Relaxed structures: amorphous Si38B25Al21Ge16 oxide

A learned potential made each cell by melting and quenching, and DFT then relaxed it at 0 K.

A cell of the glass, with its volume free (Al7B9Ge6O64Si14), relaxed in r2SCAN+rVV10:
100
Lattice="11.3009 0 0 0 11.3009 0 0 0 11.3009" pbc="T T T"
B 0.966 6.523 0.001
O 3.805 1.931 0.057
O 5.714 3.884 0.176
Si 5.766 8.136 0.188
O 1.153 2.248 0.321
B 6.998 5.879 0.388
Al 1.488 10.51 0.53
O 8.618 10.982 0.477
O 2.575 9.203 0.669
O 5.978 6.693 0.86
Al 4.716 2.916 1.188
O 8.055 5.625 1.172
O 0.936 6.365 1.333
O 5.368 9.245 1.297
Si 0.79 1.648 1.791
O 1.504 0.229 1.897
O 10.501 1.639 2.044
O 3.468 3.836 2.021
Ge 8.565 10.618 2.172
O 5.867 2.178 2.302
B 5.996 9.399 2.488
O 7.365 9.405 2.544
O 10.406 4.689 2.601
Al 8.593 4.939 2.598
Si 0.294 5.87 2.718
O 10.031 9.825 2.722
O 8.347 3.196 2.807
O 1.212 2.728 2.961
O 8.018 0.667 3.1
Si 7.178 2.055 3.186
Al 10.154 2.912 3.163
Si 2.402 3.845 3.189
O 10.93 7.143 3.449
O 1.534 5.202 3.491
O 5.263 9.458 3.662
Ge 10.389 8.706 4.006
O 6.355 7.446 4.132
O 8.36 5.541 4.195
O 3.102 3.5 4.597
B 5.645 8.547 4.584
O 6.885 2.211 4.775
Ge 7.858 7.004 4.838
O 10.113 2.816 4.877
O 9.008 8.304 5.043
O 0.288 9.473 4.962
O 4.067 5.938 5.363
O 2.459 10.797 5.567
O 0.122 0.765 5.724
Si 3.847 4.391 5.695
O 4.903 0.88 5.904
O 5.445 8.678 5.926
Si 0.871 10.635 5.922
Si 5.899 2.162 6.035
Si 10.622 2.073 6.172
O 5.152 3.588 6.153
Ge 3.35 0.577 6.597
O 2.435 2.006 6.743
O 7.376 6.794 6.664
Al 3.402 6.506 6.904
O 0.131 3.391 7.04
O 2.882 4.684 7.083
O 2.197 7.649 7.066
O 9.141 5.216 7.198
Si 5.969 7.818 7.193
O 9.551 1.693 7.329
O 6.688 1.977 7.422
O 0.748 10.212 7.465
B 8.419 6.315 7.58
Al 1.949 3.311 7.709
O 4.875 6.874 7.808
Si 10.418 4.451 7.93
Al 1.281 8.675 8.03
O 6.702 8.893 8.128
O 0.189 5.556 8.325
O 3.489 11.204 8.255
B 6.839 2.512 8.661
O 8.662 7.015 8.699
Si 9.377 1.97 8.939
O 0.029 7.871 8.87
O 9.885 3.52 9.121
O 6.133 3.57 9.116
B 0.006 6.604 9.235
O 9.147 9.814 9.249
B 2.722 10.745 9.244
O 2.153 2.844 9.338
Ge 7.972 8.566 9.269
O 7.844 1.938 9.426
O 2.459 9.332 9.368
O 10.27 0.968 9.818
O 2.202 0.214 10.294
B 6.251 4.262 10.321
O 6.967 5.445 10.351
O 4.522 8.136 10.448
Si 2.402 1.947 10.63
O 11.181 6.214 10.556
O 2.115 6.971 10.639
Ge 9.863 10.737 10.568
Si 2.95 8.35 10.696
O 7.206 8.475 10.807
O 11.273 10.013 11.192

A cell of the glass, with its volume free (Al7B9Ge6O62Si13), relaxed in r2SCAN+rVV10:
97
Lattice="10.9537 0 0 0 10.9537 0 0 0 10.9537" pbc="T T T"
Al 4.755 2.92 0.166
Ge 0.847 5.831 0.254
B 1.174 0.744 0.44
Al 6.45 5.052 0.371
B 3.577 5.389 0.651
B 8.865 0.584 0.753
O 2.315 4.976 0.926
O 5.092 1.446 0.97
O 8.177 1.745 1.038
O 4.715 4.602 0.955
Si 5.738 10.953 1.265
O 1.49 0.065 1.434
O 8.968 7.337 1.422
O 7.529 4.293 1.461
O 4.611 9.752 1.536
O 9.354 10.689 1.712
O 0.247 6.502 1.76
B 10.204 7.416 1.997
Si 7.874 2.902 2.139
O 6.72 10.852 2.527
B 4.577 8.971 2.629
O 4.32 7.655 2.711
O 10.483 8.477 2.812
Si 9.878 9.966 3.037
O 9.214 2.982 3.054
Al 1.442 0.606 3.178
O 1.18 2.29 3.161
O 6.601 2.607 3.163
O 3.085 0.434 3.67
O 0.901 4.773 3.814
O 0.023 10.813 3.786
O 4.943 9.588 3.886
O 5.714 5.783 3.969
O 2.962 5.879 3.966
O 8.533 9.746 4.039
Si 4.343 6.704 4.09
Al 6.726 10.203 4.117
Si 1.017 3.274 4.385
B 1.666 5.747 4.403
O 8.241 7.149 4.376
Si 4.175 10.859 4.646
Si 6.423 2.176 4.695
O 5.683 0.679 4.829
Ge 9.071 3.102 4.788
Ge 7.149 5.907 5.02
O 8.136 4.506 5.18
Si 8.432 8.518 5.22
O 7.908 1.842 5.297
O 10.678 2.949 5.378
O 2.314 3.203 5.401
O 1.118 6.424 5.448
O 4.392 7.562 5.424
O 5.454 3.158 5.517
O 6.88 9.068 5.602
O 1.372 9.954 6.096
O 3.721 10.558 6.128
O 9.629 8.636 6.199
Al 5.673 7.92 6.534
O 6.708 6.512 6.58
B 2.52 10.135 6.736
B 5.43 3.415 6.876
Ge 2.589 3.715 7.033
Si 0.888 6.208 7.06
Al 0.141 9.115 7.058
O 4.251 3.519 7.536
O 6.608 3.539 7.532
O 10.598 5.264 7.539
O 2.252 5.357 7.504
O 0.804 7.649 7.697
O 1.596 2.648 8.033
O 4.972 8.421 7.99
O 2.652 9.897 8.073
O 10.493 10.179 8.295
O 7.526 10.097 8.499
Si 4.019 9.406 8.794
Si 7.157 3.11 8.995
O 6.869 1.543 9.135
Al 10.002 4.737 9.061
O 4.893 10.765 9.058
O 8.64 3.68 9.164
Ge 9.124 9.959 9.263
Si 6.467 0.004 9.372
Ge 1.681 2.913 9.737
O 8.999 8.385 9.99
O 0.551 4.248 10.107
O 3.46 8.689 10.131
O 6.125 3.697 10.162
O 3.255 2.839 10.321
O 9.942 6.004 10.338
O 9.197 0.34 10.411
O 0.828 1.486 10.426
O 1.634 7.179 10.384
B 2.976 7.473 10.469
O 7.254 6.392 10.608
Si 8.707 7.046 10.8
O 3.893 6.539 10.936
O 6.615 10.5 10.929

A cell of the glass, with its volume free (Al9B9Ge5O65Si14), relaxed in r2SCAN+rVV10:
102
Lattice="11.4295 0 0 0 11.4295 0 0 0 11.4295" pbc="T T T"
O 10.351 0.112 0.285
O 1.6 0.53 0.331
Al 2.602 4.164 0.265
Si 9.556 1.533 0.394
O 10.619 2.7 0.513
O 3.564 10.206 0.666
O 10.478 7.229 0.871
O 0.629 9.582 0.892
Si 0.31 11.19 1.005
Al 10.987 4.259 1.118
O 7.02 8.475 1.234
O 1.281 4.57 1.483
O 6.104 2.183 1.559
Ge 4.399 1.965 1.713
O 8.642 1.561 1.754
Ge 0.072 8.216 1.826
O 3.234 3.248 1.855
O 6.906 11.056 1.928
Si 7.191 1.179 2.286
O 9.812 4.813 2.253
Si 6.707 9.521 2.435
O 0.305 0.2 2.532
Al 3.78 10.361 2.571
O 3.912 0.646 2.687
O 1.202 7.428 2.865
O 5.171 9.406 2.902
Al 2.062 4.078 3.024
O 10.547 9.181 3.113
O 2.294 9.856 3.347
O 7.857 9.17 3.536
Si 9.184 5.282 3.628
Al 0.546 10.444 3.737
O 7.601 5.027 3.822
O 9.368 6.918 3.799
O 7.001 1.396 3.88
O 0.787 3.33 3.906
Si 9.254 8.504 3.958
O 3.041 4.983 4.078
B 6.318 4.799 4.243
Al 2.069 8.253 4.163
O 5.886 3.479 4.28
O 5.483 5.813 4.583
B 6.619 2.404 4.718
O 9.95 4.488 4.833
O 3.407 7.475 4.821
Si 3.895 5.949 5.027
O 11.353 11.407 5.094
Si 11.349 3.71 5.185
O 0.881 9.165 5.203
O 9.504 8.938 5.516
O 8.821 0.94 5.8
Si 10.397 0.924 6.098
O 6.929 2.351 6.055
O 10.967 2.399 6.059
O 0.711 4.643 6.259
O 11.074 6.68 6.285
Ge 0.518 10.295 6.531
B 7.988 1.694 6.617
O 3.769 5.634 6.62
Ge 10.041 7.927 6.816
B 11.352 5.493 6.983
O 1.989 10.823 7.306
O 10.764 11.42 7.378
O 11.236 8.989 7.737
O 8.305 1.805 7.928
B 3.646 5.987 7.924
O 8.692 7.721 7.877
O 10.804 5.226 8.165
O 2.437 6.621 8.35
O 4.615 5.754 8.839
Si 1.677 11.398 8.805
O 3.432 2.419 8.922
O 1.256 1.512 8.955
B 11.005 9.609 9.048
B 2.157 2.498 9.408
Si 7.909 2.474 9.374
O 6.322 2.41 9.546
O 8.525 3.96 9.463
Si 8.829 8.054 9.468
O 0.544 10.416 9.495
Al 9.86 4.991 9.562
O 9.865 9.289 9.687
O 3.036 11.119 9.689
Al 4.724 2.541 10.042
Ge 2.102 6.985 10.033
O 9.493 6.724 10.13
O 7.405 8.356 10.081
O 0.425 7.271 10.294
O 1.786 3.341 10.401
O 8.595 1.566 10.528
Al 4.729 5.533 10.538
O 2.722 8.53 10.621
O 5.072 8.82 10.935
O 10.863 5.19 11.032
B 10.78 6.649 11.031
O 4.428 3.907 11.106
O 2.995 5.897 11.119
Si 3.03 0.106 11.233
B 3.797 9.076 11.174
O 5.991 6.408 11.302
Si 6.398 7.946 11.28
O 4.127 1.32 11.408

A cell of the glass, with its volume free (Al7B9Ge6O64Si14), relaxed in r2SCAN+rVV10:
100
Lattice="11.2675 0 0 0 11.2675 0 0 0 11.2675" pbc="T T T"
Al 10.072 3.556 0.014
Al 10.275 9.327 0.133
O 3.86 0.71 0.229
O 10.287 1.774 0.168
O 6.227 10.186 0.387
Ge 8.319 1.572 0.611
Si 6.943 5.779 0.61
Al 5.354 0.31 0.915
O 5.983 7.069 0.901
O 6.484 1.693 0.985
O 10.586 4.305 1.459
B 4.791 6.949 1.573
O 3.963 8.05 1.604
O 10.206 9.171 1.811
O 0.992 2.718 2.115
O 7.485 5.234 2.056
O 4.437 5.786 2.199
B 0.318 3.905 2.26
O 1.517 8.881 2.263
O 8.456 1.71 2.408
O 3.312 2.91 2.599
O 5.474 0.412 2.743
Si 3.023 8.654 2.765
Ge 6.729 1.805 2.91
B 2.087 2.44 2.918
O 5.996 3.578 2.932
Al 4.296 4.254 2.916
Si 0.02 8.746 2.897
B 7.01 4.589 3.112
O 11.139 7.175 3.221
O 0.759 4.698 3.311
O 3.542 10.107 3.256
Si 4.943 10.574 3.901
O 5.943 9.361 4.012
O 1.902 1.716 4.086
Si 0.079 5.903 4.147
O 3.129 7.666 4.05
O 8.102 7.441 4.289
O 11.145 9.601 4.259
O 8.572 10.309 4.333
O 7.417 4.823 4.367
O 10.604 0.883 4.451
O 3.607 4.781 4.6
O 6.727 1.753 4.684
Al 7.483 9.01 4.732
O 9.935 5.506 4.801
Si 10.032 10.657 4.839
Si 8.401 6.02 4.914
Si 0.65 1.558 5.11
Ge 2.892 6.394 5.155
O 4.731 0.17 5.258
O 1.177 6.185 5.35
O 4.4 2.783 5.504
B 3.452 3.711 5.565
Si 5.462 1.556 5.697
O 0.296 3.046 5.69
O 1.059 0.687 6.431
O 2.431 3.822 6.444
B 1.042 3.818 6.517
O 8.059 6.016 6.496
O 3.957 6.634 6.509
O 7.212 9.005 6.46
O 10.104 10.568 6.477
O 5.94 1.577 7.223
O 0.413 4.583 7.441
B 3.951 7.671 7.425
Si 0.018 11.148 7.411
O 2.803 8.367 7.615
Si 8.165 5.816 8.043
Ge 6.66 8.625 7.987
O 0.805 9.91 8.085
O 5.078 7.929 8.152
B 5.385 1.778 8.478
O 10.656 0.83 8.581
O 4.025 1.579 8.629
O 7.497 4.531 8.624
O 9.719 6.037 8.649
O 7.711 7.302 8.734
Si 11.131 5.129 8.82
Si 2.133 9.305 8.768
O 6.857 9.945 9.098
O 3.134 10.414 9.311
O 0.894 6.23 9.406
O 6.16 2.178 9.499
O 10.834 3.965 9.83
Ge 3.16 0.789 9.935
Al 6.919 3.629 10.001
B 0.696 7.437 9.979
O 1.689 8.347 10.004
O 1.59 1.553 10.084
Al 8.989 7.301 10.093
Ge 11.254 0.861 10.244
O 10.705 7.777 10.5
Si 7.417 10.121 10.607
O 8.37 0.169 10.821
O 8.601 8.957 10.757
O 0.047 10.525 10.823
O 8.337 3.173 11.038
O 6.086 4.702 11.062
O 8.33 6.141 11.139

A cell of the glass, with its volume free (Al7B9Ge6O62Si13), relaxed in r2SCAN+rVV10:
97
Lattice="10.8321 0 0 0 10.8321 0 0 0 10.8321" pbc="T T T"
O 9.131 6.249 0.022
B 1.602 10.607 0.347
O 0.598 6.267 0.718
O 9.403 2.575 0.798
B 10.119 5.932 0.895
O 2.833 10.735 0.852
O 5.507 10.509 0.956
O 8.161 10.696 1.004
O 0.537 0.674 1.059
Al 7.743 2.929 1.215
B 1.615 6.045 1.619
O 2.557 7.028 1.785
Si 4.156 10.367 1.76
O 7.083 4.407 1.948
O 9.692 5.336 2.063
O 1.687 4.853 2.272
O 4.197 4.262 2.364
O 3.882 8.883 2.359
O 0.083 9.255 2.492
Si 0.174 0.056 2.614
O 7.242 1.806 2.59
B 2.845 8.045 2.647
Al 8.066 0.162 2.699
O 8.29 7.555 2.818
O 4.224 0.643 2.987
Ge 5.777 4.38 3.035
O 9.67 0.663 3.172
Si 2.832 4.32 3.286
Si 9.234 6.291 3.263
O 1.51 0.272 3.461
O 7.399 9.651 3.549
O 2.438 2.83 3.775
O 10.603 6.945 3.844
O 2.094 8.227 3.794
Si 0.485 8.388 3.843
B 7.64 8.366 3.756
B 6.812 2.064 3.891
Ge 2.885 1.18 3.954
O 5.993 3.079 4.233
O 5.692 5.747 4.259
O 8.377 5.437 4.354
O 3.075 5.254 4.552
O 7.324 1.178 4.786
O 7.273 7.755 4.962
Si 7.114 6.152 5.087
O 10.78 9.213 5.119
Al 4.263 5.933 5.548
O 3.183 0.785 5.634
O 0.227 0.933 5.827
O 0.584 4.03 5.904
O 4.471 7.55 6.133
Si 10.399 10.361 6.191
Si 7.481 0.626 6.3
O 8.785 10.515 6.369
O 6.76 5.51 6.497
Al 0.286 2.465 6.563
O 0.907 6.683 6.667
O 6.13 10.698 6.748
Si 0.245 5.242 6.934
O 4.359 2.949 7.108
O 9.502 5.456 7.088
Ge 3.344 1.543 7.165
O 7.564 1.913 7.293
O 3.904 5.445 7.307
O 0.138 9.715 7.596
O 9.802 2.652 7.661
O 1.735 2.219 7.761
B 8.509 2.709 7.85
Al 7.952 5.431 7.755
Ge 4.013 7.411 7.812
Al 0.921 8.003 7.785
Si 4.284 4.147 8.223
O 2.563 8.197 8.238
Si 5.503 10.511 8.229
O 4.044 0.422 8.293
O 0.828 4.665 8.409
O 5.248 8.909 8.488
O 7.938 3.796 8.632
O 7.702 6.858 8.667
Si 1.582 3.402 9.024
O 5.69 4.237 8.975
O 10.614 7.853 9.111
O 3.13 3.782 9.316
O 4.858 6.869 9.32
O 6.558 0.114 9.353
Al 10.368 9.865 9.38
B 6.759 3.556 9.468
O 9.981 0.744 9.643
Ge 8.972 7.481 9.63
B 5.581 7.995 9.563
O 8.714 9.211 9.883
O 1.11 9.878 10.223
O 0.856 2.695 10.265
O 6.841 2.845 10.561
O 6.359 8.324 10.604
Si 10.454 1.732 10.79
Ge 6.978 10.009 10.804

A cell of the glass, with its volume free (Al8B8Ge6O64Si14), relaxed in r2SCAN+rVV10:
100
Lattice="11.0646 0 0 0 11.0646 0 0 0 11.0646" pbc="T T T"
Ge 2.891 5.035 0.342
O 1.128 5.026 0.386
O 7.058 5.081 0.426
O 0.238 0.745 0.497
Al 9.735 1.466 0.497
O 8.574 7.932 0.579
O 1.513 9.492 0.563
Si 10.771 4.471 0.86
O 9.738 5.595 1.223
Si 0.918 10.74 1.448
O 4.25 10.428 1.481
Al 8.108 5.286 1.773
O 3.405 5.208 2.019
O 4.979 7.551 2.049
O 6.996 9.536 2.116
O 9.282 1.615 2.168
Ge 8.157 8.288 2.224
Al 5.33 9.229 2.218
O 2.045 0.357 2.378
O 11.009 3.671 2.418
O 10.911 10.005 2.402
Si 4.065 6.48 2.764
O 7.559 6.665 2.832
O 8.339 3.989 2.914
Si 9.452 2.884 3.079
Ge 3.475 0.076 3.32
B 0.754 4.244 3.443
O 4.311 1.601 3.483
O 2.872 7.36 3.481
O 9.173 8.607 3.602
O 0.611 5.582 3.69
O 4.919 9.947 3.808
Si 10.454 9.564 3.858
O 4.973 5.811 4.007
O 1.572 3.444 4.17
Al 6.655 6.525 4.373
O 10.047 2.644 4.552
Ge 1.789 6.574 4.559
O 0.498 8.55 4.558
B 4.413 2.203 4.716
O 4.596 3.545 4.697
O 10.194 10.827 4.807
O 2.663 10.828 4.907
O 6.228 8.061 4.987
B 4.421 4.865 5.072
O 2.906 5.142 5.182
Si 5.761 9.556 5.24
B 2.04 3.997 5.348
O 7.333 5.313 5.387
Ge 10.14 1.28 5.648
O 7.036 10.485 5.599
O 4.284 1.504 5.901
B 0.839 8.423 5.916
O 1.504 7.215 6.135
Si 3.587 0.048 6.229
B 6.55 4.573 6.174
O 5.134 5.216 6.317
O 4.647 9.883 6.363
O 8.642 1.452 6.489
O 1.601 3.707 6.543
O 0.436 1.392 6.752
O 6.711 3.445 6.814
O 0.599 9.282 6.859
Ge 7.88 11.045 7.04
O 2.868 0.101 7.643
Si 0.877 2.712 7.638
O 9.155 10.042 7.596
Al 4.73 5.62 8.049
Al 10.699 9.718 8.191
O 10.672 3.369 8.298
O 6.882 0.328 8.42
O 4.489 7.277 8.392
Al 6.402 3.104 8.505
O 3.361 4.665 8.463
O 2.072 2.375 8.698
O 4.811 2.47 8.83
B 2.454 0.006 8.914
O 6.143 4.958 8.958
O 1.149 10.579 9.146
Si 3.436 3.212 9.156
O 7.857 2.766 9.303
Al 9.317 3.64 9.334
O 8.802 5.283 9.425
O 2.283 8.246 9.466
O 10.73 8.727 9.637
Si 3.792 7.729 9.748
O 7.108 7.201 9.897
O 3.264 0.123 10.025
Si 7.325 5.591 9.979
O 7.554 9.443 10.049
Si 7.295 11.028 9.986
Si 1.127 9.144 10.111
B 7.758 8.213 10.529
O 4.593 8.956 10.481
O 8.592 0.635 10.617
O 5.869 0.239 10.746
O 3.334 3.486 10.79
O 3.636 6.465 10.773
Si 4.469 10.529 10.887
O 10.102 3.24 11.033
